Relaxed structures: P4132 Nb3Al2C(100) on I41/amd Zr9S2(001)

2 cells of Nb3Al2C(100) on 1 of Zr9S2(001), with [01-1] along [100]; the film is strained by −2.3% and −2.3% in the plane and +1.8% along its normal. The learned potential PET-MAD placed the film on the substrate, for up to three pairs of terminations. DFT then relaxed up to 6 Å on each side of the interface, with the rest of the substrate held and the rest of the film rigid, and the same atoms of each slab alone.

The interface (28 Al, 14 C, 42 Nb, 12 S and 54 Zr atoms), relaxed in r2SCAN+rVV10:
150
Lattice="9.7849 0 0 0 9.7849 0 0 0 40.32" pbc="T T F"
Zr 1.37 4.892 7.097
Zr 8.412 4.894 7.096
S 2.589 2.547 7.285
S 7.192 2.552 7.285
S 2.586 7.24 7.289
S 7.192 7.238 7.289
Zr 0 1.939 7.354
Zr 9.782 7.864 7.357
Zr 2.442 0.005 7.953
Zr 7.339 0.004 7.952
Zr 4.892 1.876 8.563
Zr 4.89 7.911 8.562
Zr 3.485 4.893 8.979
Zr 6.297 4.893 8.981
Zr 0 0 9.841
Zr -0.001 4.891 9.804
Zr 1.841 2.487 9.857
Zr 7.944 2.486 9.855
Zr 1.837 7.299 9.858
Zr 7.945 7.304 9.859
Zr 3.482 0.002 10.842
Zr 6.296 0 10.837
Zr 4.892 3.212 11.231
Zr 4.893 6.575 11.23
Zr 2.151 4.892 11.962
Zr 7.634 4.892 11.962
S 2.662 2.23 12.305
S 7.123 2.23 12.305
S 2.662 7.555 12.305
S 7.123 7.555 12.305
Zr 0 2.742 12.647
Zr 0 7.043 12.647
Zr 1.679 0 13.362
Zr 8.106 0 13.362
Zr 4.892 1.434 13.724
Zr 4.892 8.351 13.724
Zr 4.892 4.892 14.524
Zr 2.446 3.147 14.704
Zr 7.339 3.147 14.704
Zr 2.446 6.638 14.704
Zr 7.339 6.638 14.704
Zr 0 4.892 14.883
Zr 0.007 1.436 15.713
Zr 0.058 8.356 15.684
Zr 3.176 0.012 16.041
Zr 6.579 0.025 16.055
Zr 4.826 7.007 16.686
Zr 4.93 2.778 16.77
S 7.715 7.694 17.004
S 7.543 2.221 17.12
S 2.336 2.202 17.171
S 2.168 7.613 17.163
Zr 2.558 4.916 17.336
Zr 7.236 4.949 17.366
Zr 0.011 3.127 18.145
Zr 9.741 6.896 18.591
Zr 1.357 0.139 18.691
Zr 8.409 0.093 18.817
Zr 6.486 7.407 19.103
Zr 4.717 4.936 19.274
Zr 3.522 2.162 19.557
Zr 6.8 2.522 19.586
Zr 2.763 7.343 19.72
Zr 5.151 9.572 20.003
Zr 1.303 4.558 20.248
Zr 7.838 5.324 20.476
C 0.656 6.56 20.873
C 5.383 1.656 21.097
Nb 9.742 1.909 21.122
Nb 4.964 6.782 21.5
Nb 0.368 8.63 21.454
Al 7.488 7.971 21.596
Nb 5.255 3.75 21.839
Al 2.585 2.884 21.95
Nb 7.268 0.958 22.224
Al 3.139 8.745 22.277
Nb 2.421 5.881 22.429
Al 8.081 3.642 22.602
C 9.386 0.545 22.759
C 4.487 5.395 23.03
Nb 9.439 6.199 22.984
Nb 4.495 1.296 23.059
Al 0.787 3.709 23.428
Al 5.695 8.586 23.421
Nb 1.611 0.925 23.553
Nb 6.598 5.822 23.575
Nb 8.613 8.763 24.105
Nb 3.667 3.819 24.293
Al 1.546 7.92 24.254
Al 6.383 2.973 24.391
Nb 8.927 1.771 24.673
C 8.22 6.699 24.749
C 3.25 1.736 24.801
Nb 4.054 6.654 24.777
Al 6.43 0.509 25.181
Al 1.517 5.455 25.206
Nb 8.573 4.598 25.361
Nb 3.675 9.457 25.372
Nb 1.651 2.572 26.033
Nb 6.581 7.472 26.002
Al 0.841 9.613 26.124
Al 5.74 4.739 26.188
Nb 4.499 2.177 26.579
C 9.371 2.922 26.55
Nb 9.404 7.109 26.565
C 4.51 7.841 26.589
Al 3.274 4.73 26.992
Al 8.166 9.623 26.992
Nb 7.328 2.565 27.161
Nb 2.436 7.457 27.161
Nb 0.431 4.581 27.817
Nb 5.324 9.474 27.817
Al 2.591 0.516 27.974
Al 7.484 5.409 27.974
C 5.695 1.744 28.397
Nb 0.049 1.756 28.381
C 0.803 6.637 28.397
Nb 4.942 6.648 28.381
Al 2.583 2.99 28.794
Al 7.476 7.882 28.794
Nb 5.321 3.813 28.947
Nb 0.429 8.706 28.947
Nb 7.33 0.929 29.604
Nb 2.438 5.821 29.604
Al 8.159 3.66 29.791
Al 3.267 8.552 29.791
C 9.405 0.533 30.179
Nb 4.495 1.299 30.204
C 4.513 5.426 30.179
Nb 9.388 6.192 30.204
Al 0.841 3.677 30.626
Al 5.734 8.57 30.626
Nb 1.698 0.931 30.705
Nb 6.591 5.824 30.705
Nb 3.708 3.755 31.394
Nb 8.6 8.647 31.394
Al 6.416 2.97 31.64
Al 1.524 7.863 31.64
Nb 8.958 1.786 31.839
Nb 4.065 6.678 31.839
C 3.327 1.734 32.076
C 8.22 6.627 32.076
Al 6.507 0.418 32.484
Nb 8.562 4.63 32.52
Al 1.614 5.311 32.484
Nb 3.67 9.522 32.52
Nb 1.644 2.522 33.068
Nb 6.536 7.415 33.068
Al 5.649 4.854 33.288
Al 0.756 9.747 33.288

The strained slab of P4132 Nb3Al2C(100) alone (28 Al, 14 C and 42 Nb atoms), relaxed in r2SCAN+rVV10:
84
Lattice="9.7849 0 0 0 9.7849 0 0 0 25.6" pbc="T T F"
C 5.707 1.913 6.836
C 0.815 6.806 6.836
Nb 0.013 1.974 6.907
Nb 4.906 6.867 6.907
Al 2.637 2.944 7.065
Al 7.53 7.837 7.064
Nb 5.296 3.864 7.163
Nb 0.404 8.757 7.163
Nb 7.303 0.996 7.655
Nb 2.41 5.888 7.654
Al 8.131 3.775 8.017
Al 3.238 8.668 8.017
C 9.407 0.596 8.361
C 4.515 5.488 8.361
Nb 4.548 1.385 8.532
Nb 9.44 6.277 8.532
Al 0.876 3.729 8.874
Al 5.769 8.621 8.874
Nb 1.719 0.995 9.005
Nb 6.611 5.888 9.005
Nb 3.768 3.88 9.612
Nb 8.661 8.773 9.612
Al 6.463 3.039 9.835
Al 1.57 7.932 9.835
Nb 8.981 1.816 10.196
Nb 4.088 6.708 10.196
C 3.31 1.824 10.254
C 8.202 6.716 10.254
Al 6.462 0.567 10.633
Al 1.57 5.459 10.633
Nb 8.607 4.623 10.839
Nb 3.714 9.516 10.839
Nb 1.705 2.626 11.476
Nb 6.597 7.518 11.476
Al 5.773 4.783 11.624
Al 0.88 9.676 11.624
Nb 4.553 2.241 12.025
C 9.421 2.982 12.035
Nb 9.445 7.133 12.025
C 4.529 7.874 12.035
Al 3.311 4.775 12.452
Al 8.203 9.667 12.452
Nb 7.365 2.609 12.621
Nb 2.472 7.502 12.621
Nb 0.468 4.626 13.276
Nb 5.36 9.518 13.276
Al 2.628 0.561 13.433
Al 7.52 5.453 13.433
Nb 0.086 1.8 13.84
Nb 4.978 6.692 13.84
C 5.732 1.789 13.856
C 0.84 6.681 13.856
Al 2.62 3.034 14.253
Al 7.512 7.927 14.253
Nb 5.358 3.858 14.406
Nb 0.465 8.751 14.406
Nb 7.367 0.973 15.063
Nb 2.475 5.866 15.063
Al 8.195 3.704 15.25
Al 3.303 8.597 15.25
C 9.442 0.578 15.638
C 4.549 5.471 15.638
Nb 4.532 1.344 15.664
Nb 9.424 6.236 15.664
Al 0.878 3.722 16.085
Al 5.77 8.614 16.085
Nb 1.735 0.976 16.164
Nb 6.627 5.868 16.164
Nb 3.744 3.799 16.853
Nb 8.637 8.692 16.853
Al 6.453 3.015 17.1
Al 1.56 7.907 17.1
Nb 8.994 1.83 17.298
Nb 4.102 6.723 17.298
C 3.364 1.779 17.535
C 8.256 6.671 17.535
Al 6.543 0.463 17.944
Al 1.651 5.355 17.944
Nb 8.599 4.674 17.98
Nb 3.706 9.566 17.98
Nb 1.68 2.567 18.527
Nb 6.573 7.459 18.527
Al 0.793 0.007 18.747
Al 5.685 4.899 18.747

The interface (28 Al, 14 C, 42 Nb, 12 S and 54 Zr atoms), relaxed in r2SCAN+rVV10:
150
Lattice="9.7849 0 0 0 9.7849 0 0 0 40.32" pbc="T T F"
Zr 1.37 4.892 7.196
Zr 8.412 4.894 7.194
S 2.589 2.547 7.383
S 7.192 2.552 7.383
S 2.586 7.24 7.387
S 7.192 7.238 7.388
Zr 0 1.939 7.452
Zr 9.782 7.864 7.455
Zr 7.339 0.004 8.05
Zr 2.442 0.005 8.051
Zr 4.892 1.876 8.662
Zr 4.89 7.911 8.661
Zr 3.485 4.893 9.077
Zr 6.297 4.893 9.08
Zr 0 0 9.94
Zr -0.001 4.891 9.902
Zr 1.841 2.487 9.956
Zr 7.944 2.486 9.953
Zr 1.837 7.299 9.956
Zr 7.945 7.304 9.957
Zr 3.482 0.002 10.94
Zr 6.296 0 10.935
Zr 4.892 3.212 11.329
Zr 4.893 6.575 11.328
Zr 2.151 4.892 12.06
Zr 7.634 4.892 12.06
S 2.662 2.23 12.403
S 7.123 2.23 12.403
S 2.662 7.555 12.403
S 7.123 7.555 12.403
Zr 0 2.742 12.746
Zr 0 7.043 12.746
Zr 1.679 0 13.46
Zr 8.106 0 13.46
Zr 4.892 1.434 13.822
Zr 4.892 8.351 13.822
Zr 4.892 4.892 14.622
Zr 2.446 3.147 14.802
Zr 7.339 3.147 14.802
Zr 2.446 6.638 14.802
Zr 7.339 6.638 14.802
Zr 0 4.892 14.981
Zr 0.045 1.458 15.815
Zr 9.758 8.348 15.797
Zr 3.202 0 16.167
Zr 6.601 9.782 16.18
Zr 4.85 2.802 16.778
Zr 4.911 7.018 16.883
S 7.696 2.178 17.122
S 2.257 7.567 17.17
S 2.197 2.186 17.272
S 7.513 7.577 17.278
Zr 2.566 4.846 17.447
Zr 7.204 4.889 17.46
Zr 0.014 6.66 18.294
Zr 1.328 9.722 18.655
Zr 9.732 2.798 18.798
Zr 8.427 9.644 18.932
Zr 6.45 2.483 19.211
Zr 4.673 4.939 19.439
Zr 3.187 7.623 19.514
Zr 5.191 0.079 19.818
Zr 2.935 2.326 19.811
Zr 6.75 7.268 19.808
Zr 1.481 5.012 20.268
Zr 8.083 4.689 20.622
Nb 0.366 7.503 21.203
Al 8.13 1.797 21.344
Nb 5.366 2.523 21.614
Nb 0.755 0.507 21.662
C 0.008 5.448 21.917
Al 3.154 6.464 21.889
C 5.09 0.49 21.973
Nb 5.657 5.325 22.138
Al 7.95 8.989 22.095
Al 3.137 3.955 22.342
Nb 0.426 3.296 22.448
Nb 5.237 8.235 22.465
Nb 3.251 1.224 23.066
Nb 8.151 6.243 23.128
Al 7.375 3.443 23.305
Al 2.383 8.383 23.253
C 1.207 1.608 23.616
Nb 1.185 5.803 23.733
Nb 6.094 0.912 23.833
C 6.084 6.63 23.752
Al 9.712 8.361 24.04
Nb 8.937 1.279 24.232
Al 4.87 3.444 24.207
Nb 4.031 6.18 24.391
Nb 2.003 3.26 24.932
Nb 6.909 8.218 24.938
Al 9.079 4.126 25.107
Al 4.154 9.007 25.09
Nb 1.64 0.459 25.493
C 7.351 0.477 25.546
C 2.387 5.33 25.532
Nb 6.544 5.371 25.531
Al 4.165 1.681 25.934
Al 9.076 6.617 25.907
Nb 6.925 2.534 26.117
Nb 2.017 7.424 26.106
Nb 8.942 9.435 26.746
Nb 4.033 4.53 26.772
Al 9.754 2.391 26.931
Al 4.862 7.283 26.931
Nb 6.095 0.032 27.334
C 6.093 4.171 27.334
Nb 1.203 4.924 27.334
C 1.2 9.063 27.334
Al 2.437 2.391 27.739
Al 7.329 7.284 27.739
Nb 8.159 4.55 27.908
Nb 3.267 9.443 27.908
Nb 5.274 2.535 28.533
Nb 0.382 7.427 28.533
Al 8.021 1.703 28.722
Al 3.129 6.595 28.722
C 4.869 0.457 29.119
C 9.761 5.35 29.119
Nb 0.775 0.476 29.157
Nb 5.667 5.369 29.157
Al 3.126 4.136 29.542
Al 8.019 9.028 29.542
Nb 0.406 3.285 29.712
Nb 5.298 8.178 29.712
Nb 3.256 1.302 30.332
Nb 8.149 6.194 30.332
Al 7.341 3.441 30.512
Al 2.449 8.333 30.512
Nb 6.08 0.921 30.858
Nb 1.188 5.813 30.858
C 1.211 1.756 30.998
C 6.103 6.649 30.998
Al 4.863 3.449 31.34
Al 9.756 8.342 31.34
Nb 8.914 1.263 31.501
Nb 4.021 6.155 31.501
Nb 2.08 3.461 32.172
Nb 6.972 8.354 32.172
Al 9.045 4.018 32.405
Al 4.152 8.91 32.405
Nb 1.684 0.409 32.498
Nb 6.577 5.301 32.498
C 7.258 0.566 32.699
C 2.365 5.458 32.699
Al 4.093 1.694 33.124
Al 8.986 6.587 33.124
Nb 6.817 2.413 33.187
Nb 1.924 7.306 33.187

The strained slab of P4132 Nb3Al2C(100) alone (28 Al, 14 C and 42 Nb atoms), relaxed in r2SCAN+rVV10:
84
Lattice="9.7849 0 0 0 9.7849 0 0 0 25.6" pbc="T T F"
Nb 5.376 2.462 6.931
Nb 0.484 7.355 6.931
Al 8.085 1.7 6.968
Al 3.192 6.593 6.968
C 5.01 0.591 7.393
C 0.117 5.483 7.393
Nb 0.723 0.448 7.608
Nb 5.615 5.34 7.608
Al 3.134 4.025 7.711
Al 8.026 8.918 7.711
Nb 0.308 3.47 7.973
Nb 5.2 8.363 7.973
Nb 3.267 1.252 8.577
Nb 8.159 6.144 8.577
Al 7.337 3.446 8.772
Al 2.445 8.339 8.772
C 1.215 1.764 9.119
C 6.107 6.656 9.119
Nb 6.11 0.957 9.268
Nb 1.218 5.849 9.268
Al 4.847 3.454 9.596
Al 9.739 8.346 9.596
Nb 8.933 1.309 9.79
Nb 4.041 6.201 9.79
Nb 1.991 3.307 10.395
Nb 6.883 8.199 10.395
Al 9.056 4.144 10.581
Al 4.163 9.037 10.581
Nb 1.637 0.485 10.973
C 7.329 0.461 11.007
C 2.436 5.353 11.007
Nb 6.53 5.377 10.973
Al 4.168 1.721 11.398
Al 9.06 6.613 11.398
Nb 6.919 2.545 11.587
Nb 2.027 7.438 11.587
Nb 4.031 4.557 12.249
Nb 8.923 9.45 12.249
Al 9.751 2.41 12.399
Al 4.858 7.303 12.399
Nb 6.091 0.051 12.802
C 6.089 4.191 12.802
Nb 1.199 4.944 12.802
C 1.197 9.083 12.802
Al 2.433 2.411 13.207
Al 7.326 7.303 13.207
Nb 8.156 4.57 13.376
Nb 3.263 9.462 13.376
Nb 5.271 2.554 14.002
Nb 0.378 7.447 14.002
Al 8.018 1.723 14.191
Al 3.125 6.615 14.191
Nb 0.771 0.496 14.626
C 4.865 0.477 14.588
Nb 5.664 5.389 14.626
C 9.758 5.369 14.588
Al 3.123 4.155 15.011
Al 8.015 9.048 15.011
Nb 0.402 3.305 15.181
Nb 5.295 8.197 15.181
Nb 3.253 1.321 15.8
Nb 8.145 6.214 15.8
Al 7.338 3.461 15.98
Al 2.445 8.353 15.98
Nb 6.077 0.941 16.327
Nb 1.184 5.833 16.327
C 1.207 1.776 16.467
C 6.1 6.668 16.467
Al 4.86 3.469 16.809
Al 9.752 8.361 16.809
Nb 8.91 1.282 16.969
Nb 4.018 6.175 16.969
Nb 2.076 3.481 17.64
Nb 6.969 8.373 17.64
Al 9.041 4.037 17.874
Al 4.149 8.93 17.874
Nb 1.681 0.428 17.966
Nb 6.573 5.321 17.966
C 7.254 0.586 18.167
C 2.362 5.478 18.167
Al 4.09 1.714 18.592
Al 8.982 6.606 18.592
Nb 6.813 2.433 18.655
Nb 1.921 7.325 18.655

The interface (28 Al, 14 C, 42 Nb, 12 S and 54 Zr atoms), relaxed in r2SCAN+rVV10:
150
Lattice="9.7849 0 0 0 9.7849 0 0 0 40.32" pbc="T T F"
Zr 1.37 4.892 7.265
Zr 8.412 4.894 7.264
Zr 0 1.939 7.522
S 2.589 2.547 7.453
S 7.192 2.552 7.453
S 2.586 7.24 7.457
S 7.192 7.238 7.457
Zr 9.782 7.864 7.525
Zr 2.442 0.005 8.121
Zr 7.339 0.004 8.12
Zr 4.892 1.876 8.731
Zr 4.89 7.911 8.73
Zr 3.485 4.893 9.146
Zr 6.297 4.893 9.149
Zr 0 0 10.009
Zr 1.841 2.487 10.025
Zr 7.944 2.486 10.023
Zr -0.001 4.891 9.972
Zr 1.837 7.299 10.026
Zr 7.945 7.304 10.027
Zr 3.482 0.002 11.009
Zr 6.296 0 11.005
Zr 4.892 3.212 11.399
Zr 4.893 6.575 11.398
Zr 2.151 4.892 12.13
Zr 7.634 4.892 12.13
S 2.662 2.23 12.473
S 7.123 2.23 12.473
S 2.662 7.555 12.473
S 7.123 7.555 12.473
Zr 0 2.742 12.815
Zr 0 7.043 12.815
Zr 1.679 0 13.53
Zr 8.106 0 13.53
Zr 4.892 1.434 13.892
Zr 4.892 8.351 13.892
Zr 4.892 4.892 14.692
Zr 2.446 3.147 14.871
Zr 7.339 3.147 14.871
Zr 2.446 6.638 14.871
Zr 7.339 6.638 14.871
Zr 0 4.892 15.051
Zr 0.008 1.396 15.814
Zr 9.733 8.345 15.844
Zr 3.145 9.751 16.085
Zr 6.572 0.005 16.215
Zr 4.941 2.705 16.835
Zr 4.88 7.109 16.911
S 7.573 2.206 17.262
S 2.243 7.562 17.274
S 2.373 2.173 17.442
Zr 2.668 4.902 17.405
S 7.417 7.575 17.427
Zr 7.068 4.903 17.76
Zr 9.778 3.364 18.006
Zr 9.712 6.613 18.242
Zr 1.348 9.743 18.502
Zr 8.459 9.691 18.714
Zr 4.284 0.514 18.862
Zr 4.642 4.492 19.339
Zr 6.68 2.157 19.69
Zr 3.396 7.347 19.69
Zr 6.814 7.505 20.15
Zr 2.4 2.65 20.177
Zr 1.613 5.302 20.2
Al 9.477 1.924 20.458
Zr 8.81 4.679 20.69
Nb 1.889 0.079 21.325
Al 4.579 9.13 21.333
Nb 6.336 4.785 21.377
Nb 9.695 7.347 21.569
Al 8.693 0.041 21.957
Nb 4.691 2.165 21.971
Al 3.731 4.953 22.088
C 7.64 6.551 22.074
C 2.641 1.849 22.427
Nb 7.453 2.546 22.653
Nb 2.544 7.463 22.658
Al 1.207 4.926 22.935
Al 6.278 0.035 23.005
Nb 5.5 7.036 23.024
Nb 0.584 2.204 23.067
Nb 8.225 5.104 23.67
Nb 3.408 0.199 23.789
Al 0.659 9.16 23.808
Al 5.519 4.218 23.916
Nb 7.943 7.884 24.111
Nb 3.031 2.971 24.315
C 8.713 3.031 24.3
C 3.854 7.894 24.286
Al 0.65 6.685 24.707
Al 5.573 1.758 24.76
Nb 8.313 0.91 24.864
Nb 3.391 5.822 24.877
Nb 0.531 3.825 25.511
Nb 5.439 8.687 25.539
Al 1.341 1.064 25.68
Al 6.255 5.973 25.656
Nb 7.482 3.432 26.104
C 2.586 4.183 26.102
Nb 2.588 8.31 26.09
C 7.5 9.01 26.05
Al 3.814 1.064 26.525
Al 8.716 5.957 26.497
Nb 9.539 8.686 26.643
Nb 4.651 3.808 26.675
Nb 6.668 0.918 27.333
Nb 1.775 5.81 27.333
Al 9.401 1.749 27.507
Al 4.509 6.641 27.507
Nb 2.15 2.982 27.909
C 6.289 2.98 27.91
C 1.397 7.872 27.91
Nb 7.042 7.874 27.909
Al 9.398 4.212 28.31
Al 4.506 9.105 28.31
Nb 1.767 0.145 28.467
Nb 6.659 5.038 28.467
Nb 4.656 2.159 29.103
Nb 9.549 7.051 29.103
Al 8.706 0.021 29.287
Al 3.814 4.913 29.287
C 2.568 1.751 29.673
Nb 7.477 2.526 29.729
C 7.461 6.644 29.673
Nb 2.585 7.418 29.729
Al 6.24 0.027 30.11
Al 1.347 4.919 30.11
Nb 0.503 2.2 30.313
Nb 5.395 7.092 30.313
Nb 3.408 0.154 30.927
Nb 8.301 5.047 30.927
Al 5.552 4.231 31.056
Al 0.66 9.123 31.056
Nb 3.012 3.019 31.371
Nb 7.904 7.912 31.371
C 8.688 2.961 31.552
C 3.796 7.854 31.552
Al 5.476 1.711 31.94
Al 0.583 6.603 31.94
Nb 8.273 0.877 32.257
Nb 3.381 5.769 32.257
Nb 0.536 3.723 32.782
Nb 5.429 8.616 32.782
Al 1.494 1.103 32.884
Al 6.387 5.995 32.884
Nb 7.324 3.363 33.026
Nb 2.431 8.255 33.026
C 2.491 4.109 33.1
C 7.383 9.001 33.1

The strained slab of P4132 Nb3Al2C(100) alone (28 Al, 14 C and 42 Nb atoms), relaxed in r2SCAN+rVV10:
84
Lattice="9.7849 0 0 0 9.7849 0 0 0 25.6" pbc="T T F"
Al 9.278 4.163 6.814
Al 4.385 9.055 6.814
Nb 1.851 0.079 7.069
Nb 6.744 4.971 7.069
Nb 4.622 2.126 7.593
Nb 9.514 7.018 7.593
Al 8.837 0.034 7.675
Al 3.944 4.926 7.675
C 2.622 1.809 8.033
C 7.515 6.702 8.033
Nb 7.452 2.536 8.255
Nb 2.56 7.429 8.255
Al 1.365 4.878 8.504
Al 6.258 9.771 8.504
Nb 0.591 2.168 8.72
Nb 5.484 7.061 8.72
Nb 3.395 0.158 9.421
Nb 8.287 5.051 9.421
Al 5.565 4.202 9.513
Al 0.673 9.095 9.513
Nb 3.056 2.971 9.901
C 8.694 2.989 9.925
C 3.801 7.882 9.925
Nb 7.949 7.864 9.901
Al 5.575 1.726 10.345
Al 0.682 6.619 10.345
Nb 8.314 0.909 10.51
Nb 3.421 5.801 10.51
Nb 0.529 3.78 11.179
Nb 5.422 8.672 11.179
Al 1.353 1.059 11.332
Al 6.245 5.952 11.332
Nb 7.466 3.406 11.744
C 2.587 4.16 11.728
Nb 2.573 8.299 11.744
C 7.479 9.052 11.728
Al 3.821 1.053 12.161
Al 8.713 5.946 12.161
Nb 4.643 3.795 12.314
Nb 9.536 8.687 12.314
Nb 6.657 0.903 12.981
Nb 1.765 5.796 12.981
Al 9.391 1.735 13.154
Al 4.498 6.627 13.154
Nb 2.139 2.968 13.557
C 6.279 2.966 13.557
C 1.386 7.858 13.557
Nb 7.032 7.86 13.557
Al 9.388 4.198 13.957
Al 4.495 9.091 13.957
Nb 1.757 0.131 14.114
Nb 6.649 5.024 14.114
Nb 4.646 2.144 14.751
Nb 9.538 7.037 14.751
Al 8.696 0.006 14.934
Al 3.803 4.899 14.934
C 2.558 1.737 15.32
C 7.45 6.63 15.32
Nb 7.467 2.512 15.376
Nb 2.574 7.404 15.376
Al 6.229 0.013 15.757
Al 1.337 4.905 15.757
Nb 0.492 2.186 15.96
Nb 5.385 7.078 15.96
Nb 3.398 0.14 16.574
Nb 8.29 5.032 16.574
Al 5.542 4.217 16.704
Al 0.649 9.109 16.704
Nb 3.001 3.005 17.018
Nb 7.894 7.897 17.018
C 8.678 2.947 17.199
C 3.785 7.84 17.199
Al 5.465 1.697 17.587
Al 0.573 6.589 17.587
Nb 8.263 0.863 17.904
Nb 3.37 5.755 17.904
Nb 0.526 3.709 18.43
Nb 5.418 8.602 18.43
Al 1.484 1.089 18.532
Al 6.376 5.981 18.532
Nb 7.313 3.348 18.674
C 2.48 4.095 18.747
Nb 2.421 8.241 18.674
C 7.373 8.987 18.747
